Relaxed point defects in OsSSe (R3)

Each is one defect in a periodic cell, named by the atoms that it adds and removes. Nearby atoms may have rearranged, and its site needn't be the most stable one. Unless it was free, the lattice is the bulk crystal's, which may come from another functional.

One interstitial S atom (Os16S17Se16, charge +3, atomic moments summing to 0.9 μB), loosely relaxed in r2SCAN:
49
Lattice="8.2163 -4.7437 3.3545 -8.2163 -4.7437 3.3545 0 -9.4873 -3.3545" pbc="T T T"
Se -2.025 -9.389 -2.051
Se 0.999 -11.308 -2.036
Se 1.083 -7.678 -2.049
S -0.934 -12.408 -1.277
S 2.92 -8.885 -1.247
S -2.051 -7.14 -1.225
S -4.221 -11.763 -0.639
S 4.112 -11.824 -0.405
S 0.018 -4.709 -0.436
Os -4.187 -14.144 0.015
Os 4.071 -14.134 0.039
Os -2.072 -10.749 -0.003
Os -6.081 -10.596 0.012
Os -0.04 -7.039 0.03
Os 2.08 -3.614 0.048
Os -1.944 -3.491 0.027
Os 6.177 -10.764 0.062
Os 2.125 -10.624 0.053
Se 0.034 -9.456 0.541
Se 1.021 -16.037 1.294
Se -1.924 -14.474 1.268
S -2.961 -12.479 1.341
Se 1.121 -12.462 1.343
Se -3.109 -8.873 1.28
Se 5.118 -8.936 1.291
Se -6.074 -7.034 1.333
Se 2.068 -7.011 1.304
Se -2.989 -5.317 1.308
Se 5.203 -5.273 1.359
S -0.928 -17.172 2.119
S 3.051 -13.543 2.081
S -5.065 -9.999 2.087
S 3.171 -10.019 2.1
S -1.038 -6.452 2.062
S 7.207 -6.457 2.15
S -6.175 -4.78 2.098
S 2.072 -4.772 2.099
S -1.813 -11.207 2.528
S 0.088 -9.378 2.967
Os -4.09 -11.849 3.265
Os 4.148 -11.813 3.314
Os 0.06 -4.727 3.304
Os 2.092 -8.342 3.369
Os -1.946 -8.217 3.401
Os 0.043 -11.773 3.481
Se 4.152 -7.077 3.792
Se 0.037 -14.2 3.925
Se -4.086 -7.102 3.891
Os 0.034 -9.468 6.684

One interstitial S atom (Os16S17Se16, charge +5, atomic moments summing to 0.9 μB), loosely relaxed in r2SCAN:
49
Lattice="8.2163 -4.7437 3.3545 -8.2163 -4.7437 3.3545 0 -9.4873 -3.3545" pbc="T T T"
Se 1.057 -7.704 -2.008
S 3.054 -8.882 -1.245
S 4.081 -11.872 -0.477
S -4.037 -11.797 -0.457
S -0.036 -4.756 -0.45
Os 4.024 -14.206 -0.017
Os -2.041 -10.755 -0.027
Os 6.141 -10.771 0.004
Os -6.097 -10.691 -0.017
Os 2.117 -10.649 -0.011
Os -0.084 -7.072 0
Os 2.027 -3.705 0.008
Os -2.02 -3.549 0.007
Os -4.125 -14.168 0.071
Se 0.009 -9.496 0.397
Se 0.973 -1.872 1.242
Se -2.011 -14.191 1.291
Se 6.143 -14.161 1.257
Se 1.082 -12.477 1.27
Se -3.13 -8.976 1.252
Se 5.06 -8.981 1.283
Se -6.022 -7.389 1.266
Se 2.044 -7.06 1.274
Se -3.026 -5.388 1.29
Se 5.14 -5.348 1.259
S 3.019 -13.621 2.008
S -2.115 -11.952 2.044
S 3.134 -10.085 2.038
S -1.115 -6.464 2.039
S -0.968 -2.938 2.047
S 6.142 -11.929 2.057
S -5.068 -10.113 2.066
S 6.965 -6.549 2.072
S 2.013 -4.825 2.093
S -5.971 -4.074 2.486
S -0.182 -9.415 2.673
Os -4.111 -11.892 3.282
Os 4.111 -11.903 3.26
Os -2.023 -8.26 3.323
Os -0.009 -4.736 3.264
Os -0.098 -11.782 3.354
Os 1.969 -8.456 3.366
Se 4.115 -7.122 3.848
Se -0.019 -14.267 3.861
Se -4.112 -7.123 3.898
S 1.069 -10.203 4.608
Se 0.917 -6.542 4.579
S -1.005 -7.662 5.393
Os 0.017 -9.521 6.523

Os in place of one Se atom (Os17S16Se15, charge +2), loosely relaxed in r2SCAN:
48
Lattice="8.2163 -4.7437 3.3545 -8.2163 -4.7437 3.3545 0 -9.4873 -3.3545" pbc="T T T"
S -4.143 -11.866 -0.464
S 4.123 -11.867 -0.499
S -0.011 -4.716 -0.468
Os -4.171 -14.194 0.008
Os 4.049 -14.193 -0.004
Os 6.158 -10.758 -0.005
Os -1.962 -10.708 -0.004
Os -6.099 -10.634 -0.002
Os 1.984 -10.546 0.022
Os -0.079 -7.189 0.002
Os 2.053 -3.642 0.001
Os -1.988 -3.522 0
Os -0.034 -9.477 0.699
Se 6.181 -14.161 1.227
Se -7.134 -12.493 1.244
Se 0.956 -1.812 1.249
Se -2.052 -14.166 1.257
Se 1.068 -12.485 1.276
Se -3.14 -8.925 1.256
Se 5.088 -8.948 1.25
Se 2.071 -7.059 1.263
Se -3.019 -5.362 1.266
S -5.192 -13.579 2.034
S 3.039 -13.599 2.029
S 6.12 -11.937 2.044
S -1.088 -6.466 2.047
S -2.082 -11.948 2.071
S -5.08 -10.051 2.06
S 3.163 -10.043 2.074
S 2.032 -4.817 2.058
S -0.962 -2.948 2.051
S 0.029 -9.501 2.93
Os -4.109 -11.858 3.258
Os 4.118 -11.864 3.255
Os -2.008 -8.25 3.331
Os 0.007 -4.74 3.259
Os -0.052 -11.842 3.37
Os 2.079 -8.376 3.362
Se -4.108 -7.116 3.847
Se 0.012 -14.248 3.87
Se 4.128 -7.115 3.868
Se 2.059 -11.804 4.618
Se -3.025 -10.102 4.614
Se 0.981 -6.575 4.61
S -1.075 -11.227 5.387
S 2.043 -9.564 5.411
S -0.961 -7.672 5.399
Os 0.008 -9.489 6.601

Os in place of one Se atom (Os17S16Se15, charge +4), loosely relaxed in r2SCAN:
48
Lattice="8.2163 -4.7437 3.3545 -8.2163 -4.7437 3.3545 0 -9.4873 -3.3545" pbc="T T T"
S -4.142 -11.87 -0.47
S 4.135 -11.875 -0.497
S -0.014 -4.706 -0.472
Os -4.175 -14.191 0
Os 4.047 -14.191 -0.006
Os 6.157 -10.752 -0.009
Os -1.94 -10.695 0.006
Os -6.098 -10.632 0.001
Os 1.985 -10.55 0.015
Os -0.073 -7.221 0.013
Os 2.05 -3.644 -0.007
Os -1.989 -3.519 -0.004
Os -0.015 -9.494 0.736
Se 6.175 -14.156 1.231
Se -7.125 -12.496 1.248
Se 2.081 -7.039 1.249
Se 0.957 -1.818 1.241
Se -2.053 -14.172 1.252
Se 1.075 -12.5 1.258
Se -3.148 -8.924 1.255
Se 5.079 -8.948 1.254
Se -3.019 -5.363 1.261
S -5.185 -13.581 2.029
S 3.033 -13.598 2.034
S 6.123 -11.937 2.049
S -0.956 -17.138 2.062
S -2.098 -11.954 2.074
S -5.081 -10.052 2.055
S 3.166 -10.052 2.068
S -1.082 -6.461 2.051
S 2.027 -4.818 2.05
S -0.959 -2.946 2.052
S 0.019 -9.488 3.008
Os -4.11 -11.856 3.255
Os 4.116 -11.864 3.255
Os -0.071 -11.785 3.33
Os 2.036 -8.403 3.331
Os -1.961 -8.267 3.323
Os 0.005 -4.741 3.256
Se -4.098 -7.125 3.837
Se 0.014 -14.246 3.878
Se 4.124 -7.113 3.882
Se 2.056 -11.802 4.61
Se -3.033 -10.109 4.62
Se 0.973 -6.574 4.61
S -1.095 -11.231 5.39
S 2.051 -9.563 5.42
Os 0.008 -9.485 6.599

Os in place of one Se atom (Os17S16Se15, charge +1, atomic moments summing to 1 μB), loosely relaxed in r2SCAN:
48
Lattice="8.2163 -4.7437 3.3545 -8.2163 -4.7437 3.3545 0 -9.4873 -3.3545" pbc="T T T"
S -4.15 -11.869 -0.466
S 4.112 -11.862 -0.493
S -0.013 -4.708 -0.47
Os -4.174 -14.191 0.006
Os 4.043 -14.196 -0.001
Os 6.156 -10.759 0
Os -1.988 -10.738 -0.007
Os -6.1 -10.635 -0.001
Os 2.05 -10.581 0.015
Os -0.06 -7.154 0.004
Os 2.049 -3.637 -0.003
Os -1.987 -3.519 0
Os -0.049 -9.469 0.67
Se 6.176 -14.167 1.234
Se -7.136 -12.486 1.249
Se -2.052 -14.17 1.259
Se 1.072 -12.473 1.273
Se -3.121 -8.929 1.254
Se 5.09 -8.949 1.254
Se 2.069 -7.07 1.26
Se -3.022 -5.359 1.268
Se 0.964 -1.811 1.254
S -5.188 -13.59 2.04
S 3.038 -13.597 2.035
S -0.96 -2.947 2.047
S -2.081 -11.947 2.073
S 6.131 -11.944 2.052
S -5.078 -10.053 2.06
S 3.151 -10.051 2.069
S -1.082 -6.471 2.056
S 2.031 -4.814 2.055
S -0.002 -9.485 2.899
Os -4.106 -11.859 3.26
Os 4.121 -11.86 3.259
Os 0.008 -4.74 3.263
Os -0.051 -11.841 3.368
Os 2.076 -8.382 3.358
Os -2.004 -8.251 3.354
Se 0.009 -14.242 3.86
Se -4.111 -7.116 3.851
Se 4.121 -7.118 3.86
Se 2.059 -11.8 4.615
Se -3.03 -10.099 4.62
Se 0.984 -6.574 4.61
S -1.071 -11.225 5.389
S 2.038 -9.561 5.412
S -0.965 -7.673 5.405
Os 0.006 -9.484 6.606

Os in place of one Se atom (Os17S16Se15, charge +3, atomic moments summing to 1 μB), loosely relaxed in r2SCAN:
48
Lattice="8.2163 -4.7437 3.3545 -8.2163 -4.7437 3.3545 0 -9.4873 -3.3545" pbc="T T T"
S -4.141 -11.867 -0.466
S 4.131 -11.873 -0.497
S -0.013 -4.711 -0.469
Os -4.173 -14.191 0.004
Os 4.045 -14.194 -0.004
Os 6.159 -10.756 -0.007
Os -1.95 -10.702 0.003
Os -6.098 -10.634 -0.002
Os 1.985 -10.55 0.02
Os -0.076 -7.203 0.01
Os 2.052 -3.643 -0.005
Os -1.988 -3.521 -0.003
Os -0.023 -9.485 0.715
Se 6.176 -14.158 1.229
Se -7.13 -12.494 1.247
Se 0.957 -1.814 1.244
Se -2.052 -14.172 1.254
Se 1.072 -12.493 1.268
Se -3.143 -8.924 1.255
Se 5.085 -8.948 1.251
Se 2.076 -7.048 1.256
Se -3.019 -5.362 1.264
S -5.19 -13.581 2.032
S 3.037 -13.597 2.033
S 6.123 -11.937 2.047
S -2.092 -11.952 2.073
S -5.08 -10.052 2.056
S 3.166 -10.047 2.072
S -1.086 -6.465 2.052
S 2.027 -4.816 2.052
S -0.96 -2.944 2.05
S 0.024 -9.492 2.965
Os -4.111 -11.857 3.256
Os 4.118 -11.863 3.255
Os -0.067 -11.816 3.349
Os 2.062 -8.388 3.347
Os -1.988 -8.261 3.328
Os 0.005 -4.738 3.257
Se -4.103 -7.12 3.842
Se 0.015 -14.248 3.875
Se 4.127 -7.115 3.877
Se 2.057 -11.802 4.613
Se -3.03 -10.107 4.618
Se 0.978 -6.573 4.609
S -1.085 -11.228 5.388
S 2.046 -9.562 5.416
S -0.958 -7.661 5.405
Os 0.007 -9.486 6.6

Os in place of one S atom (Os17S15Se16, charge +2), loosely relaxed in r2SCAN:
48
Lattice="8.2163 -4.7437 3.3545 -8.2163 -4.7437 3.3545 0 -9.4873 -3.3545" pbc="T T T"
S 4.09 -11.856 -0.465
S -4.139 -11.849 -0.482
S -0.011 -4.729 -0.474
Os -4.213 -14.183 -0.02
Os 4.038 -14.18 -0.002
Os 6.139 -10.798 0.031
Os -6.078 -10.628 0.003
Os 2.127 -10.625 0.006
Os -0.073 -7.06 -0.001
Os 2.045 -3.65 0.007
Os -1.973 -3.513 -0.006
Os -2.045 -10.764 0.053
Se 0.025 -9.467 0.502
Se -2.082 -14.305 1.244
Se 6.163 -14.158 1.236
Se -7.136 -12.459 1.281
Se 1.115 -12.46 1.269
Se 5.097 -8.955 1.274
Se -3.119 -8.909 1.278
Se -6.132 -7.067 1.275
Se 2.025 -7.033 1.284
Se -3.025 -5.347 1.277
Se 0.982 -1.821 1.269
S -5.214 -13.596 2.038
S 3.042 -13.593 2.048
Os -2.03 -12.09 1.988
S -1.077 -6.46 2.046
S -0.949 -2.924 2.039
S 6.137 -11.927 2.073
S -5.074 -10.031 2.055
S 3.135 -10.036 2.072
S 2.036 -4.797 2.065
S -0.016 -9.437 2.894
Os -4.016 -11.837 3.211
Os -0.119 -11.787 3.337
Os 4.128 -11.849 3.271
Os 0.041 -4.72 3.267
Os 2.043 -8.381 3.356
Os -1.976 -8.248 3.361
Se 0.014 -14.246 3.876
Se -4.116 -7.119 3.858
Se 4.117 -7.114 3.851
Se -3.007 -10.08 4.625
Se 0.988 -6.56 4.623
S -1.066 -11.219 5.427
S 2.026 -9.56 5.415
S -0.965 -7.677 5.429
Os 0.015 -9.483 6.622

Os in place of one S atom (Os17S15Se16, charge +4), loosely relaxed in r2SCAN:
48
Lattice="8.2163 -4.7437 3.3545 -8.2163 -4.7437 3.3545 0 -9.4873 -3.3545" pbc="T T T"
S 4.094 -11.853 -0.469
S -4.107 -11.838 -0.47
S -0.016 -4.754 -0.473
Os -4.154 -14.183 0.031
Os 4.037 -14.177 0.007
Os -2.031 -10.743 0.025
Os 6.138 -10.745 0.022
Os -6.076 -10.631 0.001
Os 2.09 -10.612 0.013
Os -0.068 -7.105 0.022
Os 2.04 -3.649 0.002
Os -1.987 -3.543 0.022
Se 0.002 -9.487 0.429
Se 6.152 -14.148 1.248
Se 1.007 -15.99 1.277
Se -2.045 -14.149 1.29
Se -7.105 -12.472 1.266
Se 1.087 -12.47 1.281
Se 5.06 -8.951 1.286
Se -3.131 -8.938 1.27
Se -6.116 -7.098 1.284
Se 2.059 -7.048 1.268
Se -3.011 -5.379 1.303
Se 5.13 -5.375 1.293
Se 0.953 -1.847 1.254
S -0.981 -17.063 2.107
S -5.189 -13.593 2.054
S 3.034 -13.584 2.052
S -2.102 -11.921 2.071
S 6.138 -11.938 2.071
S -5.074 -10.051 2.073
S 3.143 -10.072 2.063
S 7.069 -6.559 2.098
S -1.059 -6.467 2.052
S -6.083 -4.841 2.115
S 2.021 -4.809 2.076
S -0.97 -2.934 2.076
Os -4.113 -11.853 3.286
Os 4.122 -11.867 3.284
Os 2.016 -8.403 3.349
Os 0.008 -4.733 3.288
Os -0.061 -11.76 3.361
Os -1.931 -8.298 3.35
Os 0.005 -9.479 3.82
Se 0.015 -14.263 3.883
Se -4.144 -7.101 3.912
Se 4.145 -7.105 3.887
Os 0.008 -9.487 6.493

Os in place of one S atom (Os17S15Se16, charge -2), loosely relaxed in r2SCAN:
48
Lattice="8.2163 -4.7437 3.3545 -8.2163 -4.7437 3.3545 0 -9.4873 -3.3545" pbc="T T T"
S 4.091 -11.855 -0.449
S -4.117 -11.847 -0.445
S -0.002 -4.737 -0.444
Os -4.199 -14.176 -0.015
Os 4.042 -14.165 -0.011
Os -2.062 -10.752 -0.024
Os 6.143 -10.776 0.02
Os -6.083 -10.637 0.003
Os 2.134 -10.636 0.005
Os -0.075 -7.056 0.001
Os 2.058 -3.644 0.004
Os -1.966 -3.522 -0.003
Se 0.018 -9.48 0.457
Se 6.16 -14.184 1.201
Se -2.066 -14.164 1.251
Se -7.156 -12.451 1.269
Se 1.065 -12.459 1.271
Se -3.104 -8.92 1.256
Se 5.118 -8.931 1.254
Se -6.125 -7.087 1.273
Se 2.024 -7.074 1.274
Se -3.05 -5.335 1.264
Se 1.01 -1.813 1.254
Os -2.048 -11.952 2.011
S -5.176 -13.617 2.07
S 3.069 -13.604 2.06
S 6.145 -11.897 2.061
S -5.096 -10.07 2.076
S 3.117 -10.06 2.082
S -1.05 -6.482 2.066
S -6.174 -4.767 2.097
S 2.03 -4.796 2.071
S -0.981 -2.954 2.055
S -0.004 -9.476 2.913
Os -4.123 -11.881 3.285
Os 4.133 -11.857 3.276
Os -1.977 -8.262 3.346
Os 0.018 -4.759 3.268
Os -0.041 -11.819 3.384
Os 2.031 -8.386 3.361
Se 0.012 -14.243 3.843
Se -4.103 -7.11 3.833
Se 4.116 -7.109 3.81
Se -3.064 -10.075 4.607
Se 1.003 -6.554 4.608
S -1.022 -11.242 5.431
S -0.989 -7.687 5.429
Os 0.016 -9.481 6.618

Os in place of one S atom (Os17S15Se16, charge +1, atomic moments summing to 0.9 μB), loosely relaxed in r2SCAN:
48
Lattice="8.2163 -4.7437 3.3545 -8.2163 -4.7437 3.3545 0 -9.4873 -3.3545" pbc="T T T"
S -4.144 -11.852 -0.475
S 4.092 -11.853 -0.465
S -0.012 -4.732 -0.47
Os -4.21 -14.182 -0.014
Os 4.042 -14.173 -0.01
Os -2.064 -10.758 0.022
Os 6.138 -10.794 0.028
Os -6.082 -10.625 0.002
Os 2.125 -10.627 0.001
Os -0.068 -7.065 0.001
Os 2.052 -3.65 0.006
Os -1.975 -3.513 -0.007
Se 0.013 -9.481 0.501
Se 6.165 -14.155 1.231
Se -2.059 -14.267 1.252
Se -7.136 -12.461 1.278
Se 1.093 -12.46 1.267
Se -3.113 -8.914 1.271
Se 5.094 -8.947 1.265
Se -6.122 -7.072 1.281
Se 2.029 -7.039 1.283
Se -3.028 -5.345 1.275
Se 0.987 -1.824 1.264
S -5.202 -13.599 2.045
S 3.044 -13.589 2.048
Os -2.02 -12.051 2.001
S -1.072 -6.466 2.045
S -0.956 -2.935 2.042
S 6.142 -11.915 2.07
S -5.079 -10.041 2.064
S 3.133 -10.043 2.071
S 2.04 -4.798 2.067
S -0.007 -9.442 2.899
Os -4.081 -11.851 3.237
Os 4.131 -11.853 3.275
Os 0.034 -4.744 3.255
Os -0.086 -11.787 3.355
Os 2.045 -8.384 3.36
Os -1.972 -8.25 3.358
Se 4.117 -7.109 3.847
Se 0.014 -14.244 3.874
Se -4.109 -7.118 3.855
Se -3.014 -10.084 4.62
Se 0.991 -6.561 4.619
S -1.069 -11.215 5.419
S 2.031 -9.557 5.42
S -0.967 -7.677 5.428
Os 0.015 -9.484 6.622

Os in place of one S atom (Os17S15Se16, charge +3, atomic moments summing to 0.9 μB), loosely relaxed in r2SCAN:
48
Lattice="8.2163 -4.7437 3.3545 -8.2163 -4.7437 3.3545 0 -9.4873 -3.3545" pbc="T T T"
S -0.974 -12.411 -1.275
S 4.089 -11.851 -0.463
S -4.108 -11.836 -0.465
S -0.014 -4.755 -0.468
Os -4.162 -14.183 0.026
Os 4.042 -14.175 0.007
Os -2.06 -10.76 0.025
Os 6.14 -10.751 0.015
Os -6.08 -10.638 0.002
Os 2.125 -10.631 0.012
Os -0.069 -7.069 0.025
Os 2.037 -3.643 -0.001
Os -1.982 -3.535 0.019
Se 0.01 -9.49 0.626
Se 1.008 -15.993 1.272
Se -2.05 -14.155 1.284
Se 6.167 -14.156 1.265
Se -7.121 -12.481 1.284
Se 1.095 -12.475 1.274
Se 5.066 -8.952 1.284
Se -3.14 -8.947 1.26
Se -6.119 -7.098 1.277
Se 2.058 -7.036 1.262
Se -3.014 -5.372 1.3
Se 5.131 -5.373 1.289
Se 0.957 -1.829 1.269
S -1.059 -6.467 2.042
S -0.984 -17.075 2.091
S -5.193 -13.604 2.058
S 3.038 -13.589 2.054
S -2.103 -11.922 2.063
S 6.148 -11.937 2.075
S -5.083 -10.052 2.075
S 3.146 -10.07 2.059
S 7.079 -6.553 2.084
S -6.093 -4.834 2.098
S 2.023 -4.802 2.074
Os -4.114 -11.855 3.286
Os 4.123 -11.866 3.283
Os -0.063 -11.783 3.347
Os 2.033 -8.39 3.337
Os -1.949 -8.291 3.337
Os 0.009 -4.731 3.288
Os 0.003 -9.482 3.74
Se 0.013 -14.266 3.882
Se -4.139 -7.104 3.904
Se 4.146 -7.102 3.886
Os 0.007 -9.485 6.483

Os in place of one S atom (Os17S15Se16, charge -1, atomic moments summing to 1.1 μB), loosely relaxed in r2SCAN:
48
Lattice="8.2163 -4.7437 3.3545 -8.2163 -4.7437 3.3545 0 -9.4873 -3.3545" pbc="T T T"
S 4.094 -11.85 -0.452
S -4.125 -11.85 -0.456
S -0.009 -4.735 -0.453
Os -4.206 -14.185 -0.016
Os 4.039 -14.165 -0.011
Os -2.055 -10.753 -0.015
Os 6.148 -10.783 0.023
Os -6.08 -10.635 0.003
Os 2.131 -10.632 0
Os -0.073 -7.055 0.001
Os 2.055 -3.644 0.006
Os -1.969 -3.514 -0.007
Se 0.015 -9.477 0.468
Se -2.073 -14.227 1.247
Se 6.16 -14.175 1.215
Se -7.151 -12.453 1.271
Se 1.073 -12.453 1.264
Se -3.102 -8.923 1.261
Se 5.111 -8.935 1.257
Se -6.117 -7.077 1.28
Se 2.019 -7.065 1.28
Se -3.045 -5.336 1.263
Se 1.001 -1.814 1.256
Os -2.044 -12.016 2.022
S -5.181 -13.612 2.062
S 3.065 -13.6 2.061
S 6.145 -11.9 2.067
S -5.09 -10.057 2.074
S 3.12 -10.055 2.077
S -1.056 -6.477 2.06
S 2.033 -4.787 2.071
S -0.974 -2.95 2.051
S -0.004 -9.462 2.909
Os -4.113 -11.868 3.277
Os 4.132 -11.856 3.278
Os 0.023 -4.752 3.258
Os -0.05 -11.796 3.367
Os 2.036 -8.386 3.365
Os -1.973 -8.258 3.353
Se -4.107 -7.115 3.841
Se 4.116 -7.106 3.822
Se 0.017 -14.241 3.854
Se -3.043 -10.072 4.615
Se 1.001 -6.554 4.612
S -1.042 -11.231 5.419
S 2.036 -9.532 5.437
S -0.979 -7.683 5.429
Os 0.014 -9.483 6.617

Se in place of one Os atom (Os15S16Se17, charge +4, atomic moments summing to 1.8 μB), loosely relaxed in r2SCAN:
48
Lattice="8.2163 -4.7437 3.3545 -8.2163 -4.7437 3.3545 0 -9.4873 -3.3545" pbc="T T T"
S -0.89 -12.398 -1.093
S 4.087 -11.858 -0.477
S 0.209 -4.867 -0.517
S -4.107 -11.862 -0.448
Os -4.182 -14.17 0.008
Os 4.049 -14.194 0.004
Os -2.053 -10.766 -0.006
Os 6.145 -10.756 0.005
Os -6.083 -10.637 -0.005
Os 2.128 -10.646 -0.001
Os -0.07 -7.05 0.005
Os 2.043 -3.648 0
Se -1.994 -3.517 0.014
Se 0.023 -9.497 0.502
Se 5.001 -8.974 1.122
Se -2.063 -14.164 1.275
Se 6.167 -14.168 1.267
Se -7.133 -12.478 1.27
Se 1.12 -12.49 1.291
Se -3.128 -8.943 1.26
Se 2.055 -7.044 1.261
Se 0.97 -1.836 1.262
Se -3.115 -5.461 1.359
S -5.213 -13.586 2.035
S 3.13 -10.059 2.05
S -5.036 -10.042 2.045
S 3.04 -13.6 2.059
S -2.073 -11.931 2.061
S 6.131 -11.933 2.058
S -1.075 -6.479 2.059
S 2.033 -4.826 2.073
S -0.018 -9.458 2.849
Os -4.101 -11.842 3.266
Os -0.058 -11.809 3.349
Os 4.117 -11.85 3.268
Os 2.048 -8.396 3.34
Os -1.975 -8.252 3.342
Os 0 -4.754 3.28
Se -0.008 -14.231 3.837
Se -4.094 -7.126 3.879
Se 3.927 -7.038 3.901
Se 2.059 -11.793 4.619
Se -3.02 -10.096 4.621
Se 0.949 -6.584 4.638
S -0.989 -11.072 5.279
S 2.022 -9.565 5.418
S -0.97 -7.673 5.418
Os -0.002 -9.489 6.624

Se in place of one Os atom (Os15S16Se17, charge +3, atomic moments summing to 0.9 μB), loosely relaxed in r2SCAN:
48
Lattice="8.2163 -4.7437 3.3545 -8.2163 -4.7437 3.3545 0 -9.4873 -3.3545" pbc="T T T"
S -0.894 -12.395 -1.089
S -4.124 -11.852 -0.453
S 4.089 -11.86 -0.476
S 0.159 -4.83 -0.506
Os -4.177 -14.169 0.009
Os 4.039 -14.186 0.005
Os -2.052 -10.763 -0.002
Os 6.142 -10.762 0
Os -6.089 -10.635 -0.004
Os 2.129 -10.644 0.004
Os -0.058 -7.064 0.002
Os 2.06 -3.65 -0.004
Se -1.968 -3.531 0.003
Se 0.014 -9.494 0.499
Se 5.007 -8.979 1.119
Se -2.059 -14.167 1.272
Se 6.158 -14.169 1.265
Se -7.132 -12.474 1.274
Se 1.115 -12.486 1.292
Se -3.129 -8.944 1.259
Se 2.051 -7.047 1.265
Se 0.975 -1.846 1.259
Se -3.116 -5.46 1.36
S -5.209 -13.59 2.035
S -1.068 -6.484 2.047
S 3.033 -13.6 2.053
S -2.076 -11.93 2.062
S 6.141 -11.931 2.064
S -5.047 -10.043 2.052
S 3.125 -10.048 2.06
S 2.036 -4.825 2.07
S -0.019 -9.462 2.845
Os -4.101 -11.843 3.27
Os -0.061 -11.808 3.349
Os 4.114 -11.849 3.269
Os 2.034 -8.391 3.345
Os -1.976 -8.255 3.342
Os -0.001 -4.753 3.276
Se 0 -14.232 3.838
Se -4.094 -7.121 3.88
Se 3.975 -7.067 3.891
Se 2.056 -11.796 4.62
Se -3.028 -10.094 4.628
Se 0.956 -6.584 4.634
S -0.985 -11.072 5.278
S 2.026 -9.562 5.42
S -0.97 -7.672 5.418
Os 0.001 -9.491 6.627

Se in place of one Os atom (Os15S16Se17, charge +5, atomic moments summing to 0.9 μB), loosely relaxed in r2SCAN:
48
Lattice="8.2163 -4.7437 3.3545 -8.2163 -4.7437 3.3545 0 -9.4873 -3.3545" pbc="T T T"
S -0.879 -12.389 -1.073
S -4.107 -11.859 -0.456
S 4.087 -11.857 -0.475
S 0.214 -4.867 -0.51
Os -4.176 -14.161 0.002
Os 4.045 -14.191 0.007
Os -2.054 -10.774 -0.015
Os 6.151 -10.754 0.014
Os -6.081 -10.638 -0.006
Os 2.131 -10.643 0.002
Os -0.068 -7.049 0.002
Os 2.046 -3.652 0.002
Se -2.003 -3.521 0
Se 0.024 -9.495 0.502
Se 4.993 -8.983 1.109
Se -2.065 -14.16 1.276
Se 6.163 -14.167 1.266
Se -7.13 -12.48 1.265
Se 1.124 -12.491 1.297
Se -3.128 -8.945 1.26
Se 2.054 -7.04 1.262
Se 0.976 -1.835 1.263
Se -3.125 -5.473 1.364
S -5.216 -13.588 2.033
S -5.031 -10.047 2.044
S 3.037 -13.6 2.065
S -2.074 -11.935 2.061
S 6.135 -11.935 2.057
S 3.123 -10.059 2.055
S -1.072 -6.489 2.059
S 2.032 -4.828 2.073
S -0.017 -9.458 2.845
Os -4.095 -11.841 3.277
Os 4.121 -11.842 3.263
Os 2.045 -8.394 3.341
Os -1.975 -8.252 3.338
Os -0.013 -4.754 3.264
Os -0.063 -11.819 3.359
Se -0.004 -14.234 3.846
Se -4.093 -7.124 3.883
Se 3.924 -7.036 3.894
Se 2.059 -11.793 4.625
Se -3.026 -10.087 4.623
Se 0.945 -6.581 4.639
S -0.98 -11.052 5.265
S 2.024 -9.568 5.416
S -0.971 -7.668 5.414
Os -0.007 -9.498 6.629

S in place of one Os atom (Os15S17Se16, charge +4, atomic moments summing to 1.8 μB), loosely relaxed in r2SCAN:
48
Lattice="8.2163 -4.7437 3.3545 -8.2163 -4.7437 3.3545 0 -9.4873 -3.3545" pbc="T T T"
S -0.908 -12.394 -1.105
S 4.086 -11.845 -0.47
S 0.193 -4.845 -0.501
S -4.104 -11.845 -0.446
Os -4.177 -14.15 0.005
Os 4.054 -14.186 0.012
Os -2.054 -10.755 -0.002
Os 6.145 -10.742 0.018
Os -6.08 -10.624 0.001
Os 2.13 -10.632 0.005
Os -0.072 -7.035 0.008
Os 2.039 -3.639 0.006
S -2.034 -3.514 0.034
Se 0.026 -9.485 0.508
Se 5.016 -8.954 1.152
Se 6.167 -14.159 1.273
Se -2.064 -14.15 1.284
Se -7.131 -12.466 1.273
Se 1.118 -12.474 1.297
Se -3.127 -8.927 1.267
Se 2.055 -7.028 1.265
Se 0.958 -1.831 1.27
Se -3.11 -5.427 1.35
S -5.21 -13.576 2.041
S -0.969 -17.146 2.069
S 3.04 -13.587 2.067
S -2.07 -11.92 2.069
S 6.133 -11.92 2.064
S -5.035 -10.033 2.053
S 3.134 -10.041 2.053
S -1.075 -6.459 2.06
S 2.033 -4.813 2.08
S -0.021 -9.444 2.858
Os -4.095 -11.833 3.278
Os 4.121 -11.829 3.272
Os 2.051 -8.38 3.344
Os -1.975 -8.232 3.347
Os -0.005 -4.739 3.284
Os -0.058 -11.799 3.365
Se -0.007 -14.22 3.852
Se -4.096 -7.11 3.882
Se 3.941 -7.036 3.895
Se 2.06 -11.778 4.628
Se -3.011 -10.084 4.63
Se 0.952 -6.567 4.644
S -0.998 -11.082 5.301
S 2.021 -9.554 5.423
Os -0.006 -9.482 6.633
